Relaxed surfaces of ZrCr2Te4 (P21/m)

Miller indices refer to the conventional cell with roughly a = 6.9 Å, b = 4.0 Å, c = 12.9 Å, beta = 90.4°. A slab's termination, or an adsorbate's site, needn't be the most stable one. Unless it was free, the lattice is the bulk crystal's, which may come from another functional.

A (101) slab (16 Cr, 32 Te and 8 Zr atoms), relaxed in r2SCAN+rVV10:
56
Lattice="3.9867 0 0 0 29.6347 0 0 0 24.7004" pbc="T T F"
Te 0.997 4.84 7.403
Te 0.997 19.657 7.403
Te 2.99 12.076 7.537
Te 2.99 26.893 7.537
Te 2.99 1.32 7.941
Te 2.99 16.137 7.941
Cr 2.99 6.736 7.984
Te 0.997 8.569 7.987
Cr 2.99 21.553 7.984
Te 0.997 23.387 7.987
Zr 0.997 14.102 8.258
Zr 0.997 28.919 8.258
Cr 2.99 3.896 9.151
Cr 2.99 18.714 9.151
Cr 0.997 11.022 9.347
Cr 0.997 25.84 9.347
Te 2.99 6.266 10.617
Te 2.99 21.084 10.617
Cr 0.997 8.1 10.74
Cr 0.997 22.917 10.74
Zr 2.99 0.863 10.929
Te 0.997 13.5 10.918
Zr 2.99 15.68 10.929
Te 0.997 28.317 10.918
Te 0.997 2.999 10.955
Te 0.997 17.816 10.955
Te 2.99 10.093 11.113
Te 2.99 24.91 11.113
Te 0.997 8.007 13.587
Te 0.997 22.825 13.587
Te 2.99 0.284 13.745
Te 2.99 15.101 13.745
Zr 0.997 2.42 13.771
Te 2.99 4.6 13.783
Zr 0.997 17.237 13.771
Te 2.99 19.418 13.783
Cr 2.99 10.001 13.96
Cr 2.99 24.818 13.96
Te 0.997 11.834 14.083
Te 0.997 26.651 14.083
Cr 2.99 7.078 15.354
Cr 2.99 21.895 15.354
Cr 0.997 14.204 15.549
Cr 0.997 29.021 15.549
Zr 2.99 3.998 16.442
Zr 2.99 18.816 16.442
Te 2.99 9.531 16.713
Cr 0.997 11.364 16.716
Te 2.99 24.348 16.713
Cr 0.997 26.182 16.716
Te 0.997 1.963 16.759
Te 0.997 16.78 16.759
Te 0.997 6.024 17.163
Te 0.997 20.842 17.163
Te 2.99 13.26 17.298
Te 2.99 28.078 17.298

A (001) slab (8 Cr, 16 Te and 4 Zr atoms, net moment 1.1 μB), relaxed in r2SCAN+rVV10:
28
Lattice="3.9867 0 0 0 6.9002 0 0 0 40.8619" pbc="T T F"
Te 0.997 0.431 8.99
Te 2.99 3.863 8.96
Cr 2.99 1.588 10.413
Cr 0.997 5.006 10.377
Te 2.99 6.167 12.031
Te 0.997 2.725 12.095
Zr 2.99 1.496 13.915
Zr 0.997 5.099 13.895
Te 2.99 3.851 15.648
Te 0.997 0.447 15.735
Cr 0.997 5.009 17.317
Te 0.997 2.682 18.824
Te 2.99 6.089 18.959
Cr 2.99 1.624 20.33
Cr 0.997 4.829 20.532
Te 0.997 0.364 21.903
Te 2.99 3.77 22.038
Cr 2.99 1.444 23.545
Te 2.99 6.006 25.127
Te 0.997 2.601 25.214
Zr 0.997 4.957 26.947
Zr 2.99 1.354 26.967
Te 0.997 0.286 28.831
Te 2.99 3.728 28.767
Cr 0.997 4.865 30.449
Cr 2.99 1.447 30.485
Te 0.997 2.589 31.901
Te 2.99 6.022 31.872

A (110) slab (24 Cr, 48 Te and 12 Zr atoms), relaxed in r2SCAN+rVV10:
84
Lattice="7.9691 0 0 -0.2583 26.0665 0 0 0 24.2462" pbc="T T F"
Te 3.75 11.461 7.445
Te 3.621 24.494 7.445
Te 4.038 5.036 7.451
Te 7.81 5.098 7.484
Te -0.102 11.318 7.502
Te 3.909 18.07 7.451
Te 7.681 18.131 7.484
Te -0.231 24.351 7.502
Cr 5.883 6.626 8.591
Cr 5.754 19.659 8.591
Cr 5.94 3.531 8.748
Cr 1.88 9.735 8.708
Cr 5.811 16.564 8.748
Cr 1.75 22.769 8.708
Cr 1.975 6.262 8.769
Cr 1.846 19.295 8.769
Zr 5.856 12.748 8.999
Zr 1.796 12.891 8.954
Zr 5.727 25.781 8.999
Zr 1.667 25.924 8.954
Te 3.847 8.101 9.64
Te 3.718 21.134 9.64
Te 3.985 1.759 9.718
Te 7.913 1.782 9.676
Te 3.856 14.792 9.718
Te 7.784 14.815 9.676
Te -0.003 8.016 9.779
Te -0.132 21.049 9.779
Te 1.911 4.85 11.004
Te 5.89 5.107 10.997
Te 1.782 17.883 11.004
Te 5.761 18.14 10.997
Te 5.771 11.005 11.109
Te 5.642 24.038 11.109
Te 1.895 11.22 11.17
Te 1.766 24.253 11.17
Cr 3.774 6.625 11.982
Cr 3.645 19.658 11.982
Cr 3.975 3.438 12.094
Zr 7.691 13.004 12.086
Cr 3.846 16.471 12.094
Zr 7.562 26.037 12.086
Cr 7.845 9.555 12.153
Zr 4 13.023 12.16
Cr 7.716 22.589 12.153
Zr 3.871 26.057 12.16
Cr 0.077 6.368 12.264
Cr -0.052 19.402 12.264
Te 1.956 1.774 13.076
Te 6.049 1.989 13.137
Te 1.827 14.807 13.076
Te 5.92 15.022 13.137
Te 5.93 7.887 13.249
Te 1.94 8.144 13.242
Te 5.801 20.92 13.249
Te 1.811 21.177 13.242
Te 3.854 4.978 14.467
Te 7.836 11.235 14.528
Te 3.725 18.011 14.467
Te 7.706 24.268 14.528
Te 0.004 4.893 14.606
Te 3.908 11.212 14.57
Te -0.125 17.926 14.606
Te 3.778 24.245 14.57
Zr 5.964 0.246 15.247
Zr 5.835 13.279 15.247
Zr 2.055 0.103 15.292
Zr 1.926 13.136 15.292
Cr 1.972 3.258 15.538
Cr 1.876 6.732 15.477
Cr 5.88 9.463 15.498
Cr 1.842 16.291 15.538
Cr 1.747 19.765 15.477
Cr 5.751 22.496 15.498
Cr 5.937 6.368 15.655
Cr 5.808 19.401 15.655
Te 3.953 1.676 16.744
Te 3.824 14.709 16.744
Te 0.101 1.533 16.802
Te 4.01 7.896 16.762
Te 7.783 7.957 16.796
Te -0.028 14.566 16.802
Te 3.881 20.929 16.762
Te 7.653 20.991 16.796

A (011) slab (24 Cr, 48 Te and 12 Zr atoms), relaxed in r2SCAN+rVV10:
84
Lattice="6.9002 0 0 -0.2983 27.2583 0 0 0 25.5469" pbc="T T F"
Te 2.663 11.618 7.438
Te 2.513 25.247 7.438
Te 6.226 4.895 7.622
Te 6.077 18.524 7.622
Te 0.273 1.025 8.034
Te 3.733 7.788 8.019
Te 0.124 14.654 8.034
Te 3.584 21.417 8.019
Cr 1.635 6.157 8.21
Cr 1.486 19.786 8.21
Zr 4.901 12.926 8.511
Zr 4.751 26.555 8.511
Cr 1.782 9.389 8.969
Cr 1.633 23.019 8.969
Cr 5.342 2.826 9.1
Cr 5.193 16.455 9.1
Te 2.884 4.168 9.403
Te 2.735 17.797 9.403
Te 6.178 10.684 9.474
Te 6.029 24.313 9.474
Cr 4.917 5.996 9.778
Cr 4.768 19.625 9.778
Zr 1.409 12.653 9.903
Zr 1.259 26.282 9.903
Te 0.471 7.315 10.339
Te 0.322 20.944 10.339
Te 3.868 0.8 10.495
Te 3.719 14.429 10.495
Te 2.749 10.464 11.346
Te 2.6 24.093 11.346
Te 6.217 3.978 11.438
Te 6.068 17.607 11.438
Cr 1.789 5.19 11.726
Cr 1.64 18.819 11.726
Zr 5.119 12.09 11.854
Zr 4.97 25.72 11.854
Te 3.904 6.858 12.19
Te 3.755 20.487 12.19
Te 0.562 0.332 12.274
Te 0.413 13.961 12.274
Cr 1.596 8.304 12.712
Cr 1.447 21.933 12.712
Cr 5.155 1.827 12.835
Cr 5.006 15.456 12.835
Te 6.189 9.799 13.273
Te 6.04 23.428 13.273
Te 2.847 3.272 13.357
Te 2.698 16.902 13.357
Zr 1.483 11.669 13.692
Zr 1.334 25.299 13.692
Cr 4.962 4.941 13.82
Cr 4.813 18.57 13.82
Te 0.534 6.153 14.108
Te 0.385 19.782 14.108
Te 3.853 13.296 14.201
Te 3.704 26.925 14.201
Te 2.883 9.331 15.052
Te 2.734 22.96 15.052
Te 6.28 2.816 15.208
Te 6.131 16.445 15.208
Zr 5.193 11.107 15.644
Zr 5.044 24.736 15.644
Cr 1.834 4.134 15.769
Cr 1.685 17.764 15.769
Te 3.867 5.963 16.143
Te 0.424 13.076 16.073
Te 3.718 19.592 16.143
Te 0.275 26.705 16.073
Cr 1.409 7.304 16.447
Cr 1.259 20.934 16.447
Cr 4.969 0.741 16.578
Cr 4.82 14.37 16.578
Zr 1.701 10.834 17.036
Zr 1.552 24.463 17.036
Cr 5.116 3.973 17.337
Cr 4.966 17.603 17.337
Te 3.018 2.343 17.528
Te 6.478 9.105 17.513
Te 2.869 15.972 17.528
Te 6.329 22.734 17.513
Te 0.525 5.235 17.925
Te 0.375 18.865 17.925
Te 3.939 12.142 18.109
Te 3.79 25.771 18.109

A (10-1) slab (16 Cr, 32 Te and 8 Zr atoms), relaxed in r2SCAN+rVV10:
56
Lattice="3.9867 0 0 0 29.3555 0 0 0 27.8615" pbc="T T F"
Te 2.99 14.283 7.551
Te 2.99 28.961 7.551
Te 2.99 10.404 7.785
Te 2.99 25.082 7.785
Cr 0.997 12.22 7.932
Cr 0.997 26.898 7.932
Zr 0.997 0.312 9.599
Cr 2.99 8.4 9.577
Zr 0.997 14.99 9.599
Cr 2.99 23.078 9.577
Te 2.99 5.854 10.453
Te 2.99 20.532 10.453
Te 0.997 12.507 10.741
Te 0.997 27.185 10.741
Te 2.99 1.788 11.046
Te 2.99 16.466 11.046
Te 0.997 9.035 11.205
Te 0.997 23.713 11.205
Cr 0.997 6.521 12.195
Cr 0.997 21.199 12.195
Zr 2.99 13.787 12.458
Zr 2.99 28.464 12.458
Te 0.997 4.196 13.727
Te 2.99 11.181 13.66
Te 0.997 18.874 13.727
Te 2.99 25.859 13.66
Cr 2.99 2.279 13.86
Cr 2.99 16.957 13.86
Cr 0.997 9.225 14.001
Cr 0.997 23.902 14.001
Te 2.99 7.308 14.134
Te 2.99 21.985 14.134
Te 0.997 0.323 14.201
Te 0.997 15 14.201
Zr 0.997 12.395 15.403
Zr 0.997 27.073 15.403
Cr 2.99 4.983 15.666
Cr 2.99 19.661 15.666
Te 2.99 2.469 16.657
Te 2.99 17.147 16.657
Te 0.997 9.716 16.816
Te 0.997 24.394 16.816
Te 2.99 13.674 17.12
Te 2.99 28.352 17.12
Te 0.997 5.65 17.408
Te 0.997 20.328 17.408
Cr 0.997 3.104 18.285
Zr 2.99 11.192 18.262
Cr 0.997 17.782 18.285
Zr 2.99 25.87 18.262
Cr 2.99 13.962 19.929
Cr 2.99 28.639 19.929
Te 0.997 1.1 20.076
Te 0.997 15.778 20.076
Te 0.997 11.899 20.311
Te 0.997 26.576 20.311

A (11-3) slab (32 Cr, 64 Te and 16 Zr atoms, net moment 0.5 μB), relaxed in r2SCAN+rVV10 with the first 44 atoms held:
112
Lattice="7.9691 0 0 3.7135 33.2002 0 0 0 26.3139" pbc="T T F"
Cr 7.944 9.076 11.043
Cr 9.801 25.676 11.043
Cr 5.801 13.688 11.692
Te 3.882 15.607 11.699
Cr 7.657 30.288 11.692
Te 5.738 32.207 11.699
Te 7.884 11.772 11.804
Te 7.909 15.517 11.8
Te 9.74 28.373 11.804
Te 9.765 32.118 11.8
Te 3.941 11.683 11.905
Cr 2.022 13.602 11.912
Te 5.798 28.283 11.905
Cr 3.879 30.202 11.912
Cr 5.991 1.614 12.561
Cr 7.848 18.214 12.561
Te 2.002 8.588 12.92
Te 3.859 25.188 12.92
Te 5.955 8.485 12.978
Te 7.812 25.085 12.978
Zr 3.891 6.4 13.104
Zr 5.748 23 13.104
Zr 8.05 6.428 13.21
Zr 9.907 23.028 13.21
Te 5.986 4.343 13.336
Te 7.843 20.943 13.336
Te 1.969 4.24 13.394
Te 3.826 20.84 13.394
Cr 5.95 11.214 13.753
Cr 7.807 27.814 13.753
Te 8 1.144 14.409
Cr 3.806 15.826 14.402
Te 9.856 17.745 14.409
Cr 5.663 32.426 14.402
Te 4.057 1.055 14.51
Te 5.889 13.91 14.514
Te 5.914 17.655 14.51
Te 7.746 30.511 14.514
Te 1.947 13.821 14.615
Cr 7.997 15.74 14.622
Te 3.804 30.421 14.615
Cr 9.854 32.34 14.622
Cr 3.997 3.751 15.271
Cr 5.854 20.352 15.271
Te 7.784 20.926 7.511
Te 3.863 20.976 7.529
Te 3.786 16.913 7.644
Te 7.867 16.83 7.807
Zr 9.772 18.928 8.007
Zr 5.856 18.86 8.086
Cr 3.814 23.615 8.547
Cr 1.956 7.278 8.932
Te 1.86 9.889 8.853
Te 3.721 26.301 8.895
Te 5.846 13.497 8.96
Te 7.71 30.023 8.972
Te 3.812 30.061 9.039
Te 6.001 9.685 9.083
Cr 7.797 11.692 9.112
Te 1.956 13.458 9.079
Te 7.853 26.254 9.058
Cr 9.692 28.221 9.102
Cr 4.021 11.556 9.28
Cr 5.853 28.091 9.273
Cr 1.904 16.126 9.767
Cr 3.733 32.644 9.978
Te 4.095 6.329 10.121
Te 7.95 2.229 10.215
Te 7.872 6.24 10.201
Te 5.91 23.18 10.241
Te 9.753 23.024 10.283
Te 3.985 2.12 10.476
Zr 7.723 20.984 10.486
Zr 5.871 4.187 10.601
Zr 3.935 21.046 10.553
Zr 2.085 4.28 10.672
Te 5.771 18.771 10.814
Te 9.871 18.878 10.764
Te 3.927 10.55 15.55
Te 8.027 10.657 15.5
Zr 3.743 25.148 15.642
Zr 7.926 25.241 15.713
Zr 1.894 8.382 15.761
Zr 6.074 8.443 15.827
Te 9.813 27.308 15.838
Te 4.045 6.403 16.031
Te 7.888 6.248 16.073
Te 5.925 23.188 16.113
Te 5.848 27.198 16.099
Te 9.703 23.099 16.193
Cr 5.81 29.984 16.336
Cr 3.925 13.301 16.547
Cr 7.945 1.337 17.041
Cr 9.776 17.872 17.033
Cr 4.106 1.207 17.212
Te 3.872 15.97 17.235
Cr 6.001 17.736 17.202
Te 7.796 19.743 17.231
Te 5.945 3.174 17.256
Te 5.73 32.567 17.275
Te 9.802 32.605 17.342
Te 2.107 3.127 17.419
Te 7.951 15.931 17.354
Cr 3.872 22.15 17.382
Te 3.968 19.539 17.461
Cr 2.014 5.813 17.767
Zr 7.941 10.567 18.228
Zr 4.026 10.5 18.307
Te 5.931 12.598 18.507
Te 2.043 12.514 18.67
Te 1.965 8.452 18.785
Te 6.013 8.502 18.803

A (021) slab (24 Cr, 48 Te and 12 Zr atoms, net moment 0.3 μB), relaxed in r2SCAN+rVV10:
84
Lattice="6.9002 0 0 -0.2983 26.3692 0 0 0 27.3477" pbc="T T F"
Te 2.615 11.611 7.535
Te 0.061 14.716 7.78
Te 3.023 18.205 8.284
Zr 4.845 13.034 8.462
Te 6.207 5.038 8.56
Te 3.719 7.931 8.602
Cr 5.033 16.476 8.684
Te 0.504 21.052 8.878
Cr 1.62 6.346 8.992
Cr 5.105 19.683 9.035
Te 2.51 24.604 9.248
Cr 1.749 9.618 9.342
Te 0.277 1.292 9.461
Te 6.129 10.934 9.702
Zr 1.348 12.933 9.852
Zr 4.755 26.01 10.161
Cr 5.331 3.183 10.294
Te 3.625 14.738 10.258
Te 2.868 4.529 10.433
Cr 1.788 19.272 10.539
Cr 4.904 6.385 10.576
Te 6.271 17.856 10.64
Te 3.84 21.072 10.88
Cr 1.497 22.518 10.948
Te 0.461 7.743 10.972
Te 6.022 23.926 11.426
Te 2.728 10.961 11.571
Zr 1.258 25.92 11.564
Te 3.869 1.371 11.946
Zr 5.09 12.634 11.901
Te 0.394 14.519 12.073
Cr 4.996 16.053 12.395
Te 6.214 4.601 12.477
Te 2.729 17.599 12.493
Cr 1.786 5.827 12.619
Cr 4.888 19.284 12.68
Te 0.447 20.587 12.788
Te 3.904 7.536 12.866
Cr 1.587 9.013 13.203
Te 2.585 23.898 13.235
Te 6.184 10.55 13.582
Zr 4.954 25.6 13.592
Te 0.568 1.128 13.766
Zr 1.499 12.447 13.756
Cr 5.164 2.665 14.144
Te 3.868 14.149 14.112
Te 2.847 4.141 14.482
Te 6.006 17.46 14.559
Cr 4.965 5.851 14.729
Cr 1.565 18.763 14.668
Te 0.537 7.077 14.871
Te 3.723 20.448 14.855
Cr 1.457 21.994 14.952
Te 6.059 23.528 15.275
Te 2.882 10.307 15.402
Zr 1.363 25.412 15.447
Te 4.023 0.717 15.777
Zr 5.195 12.127 15.784
Te 0.431 14.121 15.922
Te 6.29 3.935 16.375
Cr 4.956 15.529 16.399
Te 2.613 16.975 16.467
Te 0.182 20.191 16.708
Cr 1.847 5.293 16.772
Cr 4.664 18.775 16.809
Te 3.883 7.149 16.915
Cr 1.42 8.495 17.054
Te 2.827 23.309 17.09
Zr 1.697 12.037 17.187
Zr 5.105 25.114 17.496
Te 0.622 0.743 17.645
Te 6.474 10.386 17.887
Cr 5.002 2.06 18.006
Te 3.943 13.443 18.1
Cr 1.348 18.364 18.313
Cr 5.131 5.332 18.356
Te 5.948 16.995 18.469
Te 3.032 3.747 18.746
Cr 1.42 21.571 18.664
Te 0.544 6.64 18.788
Zr 1.608 25.013 18.886
Te 3.43 19.842 19.064
Te 6.392 23.33 19.567
Te 4.136 0.067 19.813

A (111) slab (32 Cr, 64 Te and 16 Zr atoms), relaxed in r2SCAN+rVV10:
112
Lattice="7.9691 0 0 3.7305 27.0034 0 0 0 28.2667" pbc="T T F"
Te 1.943 12.175 7.59
Te 5.792 12.29 7.593
Te 3.808 25.677 7.59
Te 7.657 25.792 7.593
Cr 3.879 7.202 8.089
Cr 5.745 20.703 8.089
Cr 3.921 10.25 8.426
Cr 5.786 23.751 8.426
Te 6.005 8.503 8.667
Te 7.87 22.004 8.667
Te 1.794 8.503 8.932
Te 3.659 22.005 8.932
Te 3.951 4.825 9.144
Te 5.816 18.327 9.144
Te 7.808 5.081 9.212
Te 9.673 18.583 9.212
Zr 7.905 13.162 9.371
Zr 3.835 13.273 9.414
Zr 9.771 26.664 9.371
Zr 5.7 26.775 9.414
Cr 6.028 3.29 10.137
Cr 7.894 16.792 10.137
Cr 5.86 6.44 10.569
Cr 7.725 19.941 10.569
Te 4.027 1.369 10.683
Te 7.972 1.418 10.669
Cr 1.967 6.062 10.695
Te 5.893 14.871 10.683
Te 9.837 14.92 10.669
Cr 3.832 19.563 10.695
Te 7.795 10.995 11.026
Te 9.66 24.497 11.026
Te 3.908 11.096 11.116
Te 5.773 24.598 11.116
Cr 1.906 9.208 11.595
Cr 3.771 22.71 11.595
Te 3.879 7.428 12.183
Te 7.921 7.35 12.241
Te 5.744 20.929 12.183
Te 9.787 20.852 12.241
Te 1.945 4.125 12.609
Zr 1.79 12.591 12.575
Te 3.811 17.627 12.609
Zr 3.655 26.093 12.575
Te 5.893 4.333 12.663
Zr 5.94 12.567 12.668
Te 7.759 17.834 12.663
Zr 7.806 26.069 12.668
Cr 3.993 2.429 13.353
Cr 5.858 15.93 13.353
Te 1.962 0.586 14.028
Te 3.827 14.088 14.028
Te 6.022 0.669 14.066
Cr 3.793 5.515 14.092
Te 7.888 14.17 14.066
Cr 5.658 19.016 14.092
Cr 8.028 5.282 14.175
Te 5.798 10.128 14.201
Te 1.889 10.21 14.239
Cr 9.893 18.784 14.175
Te 7.663 23.63 14.201
Te 3.754 23.712 14.239
Cr 7.827 8.368 14.914
Cr 9.693 21.87 14.914
Te 5.927 6.464 15.603
Zr 7.745 11.731 15.599
Te 7.792 19.966 15.603
Zr 9.61 25.233 15.599
Te 1.906 6.672 15.658
Zr 3.927 11.708 15.692
Te 3.771 20.173 15.658
Zr 5.792 25.209 15.692
Te 3.899 3.447 16.025
Te 5.764 16.948 16.025
Te 7.941 3.369 16.084
Te 9.806 16.871 16.084
Cr 1.945 1.589 16.672
Cr 3.81 15.09 16.672
Te 9.777 13.202 17.151
Te 5.89 13.304 17.24
Te 11.643 26.704 17.151
Te 7.756 26.805 17.24
Cr 1.884 4.735 17.572
Te 3.848 9.379 17.598
Te 7.793 9.427 17.584
Cr 3.749 18.237 17.572
Te 5.714 22.88 17.598
Te 9.658 22.929 17.584
Cr 5.961 4.357 17.698
Cr 7.826 17.859 17.698
Cr 5.792 7.507 18.13
Cr 7.657 21.008 18.13
Zr 1.881 11.026 18.853
Zr 5.78 11.137 18.896
Zr 3.747 24.527 18.853
Zr 7.645 24.638 18.896
Te 4.012 5.716 19.054
Te 7.869 5.971 19.123
Te 5.878 19.217 19.054
Te 9.734 19.473 19.123
Te 2.057 2.294 19.334
Te 3.923 15.795 19.334
Te 5.816 2.294 19.599
Te 7.681 15.796 19.599
Cr 7.9 0.547 19.841
Cr 9.765 14.049 19.841
Cr 7.941 3.595 20.177
Cr 9.806 17.097 20.177
Te 7.894 12.008 20.674
Te 3.773 12.123 20.677
Te 9.759 25.51 20.674
Te 5.639 25.625 20.677
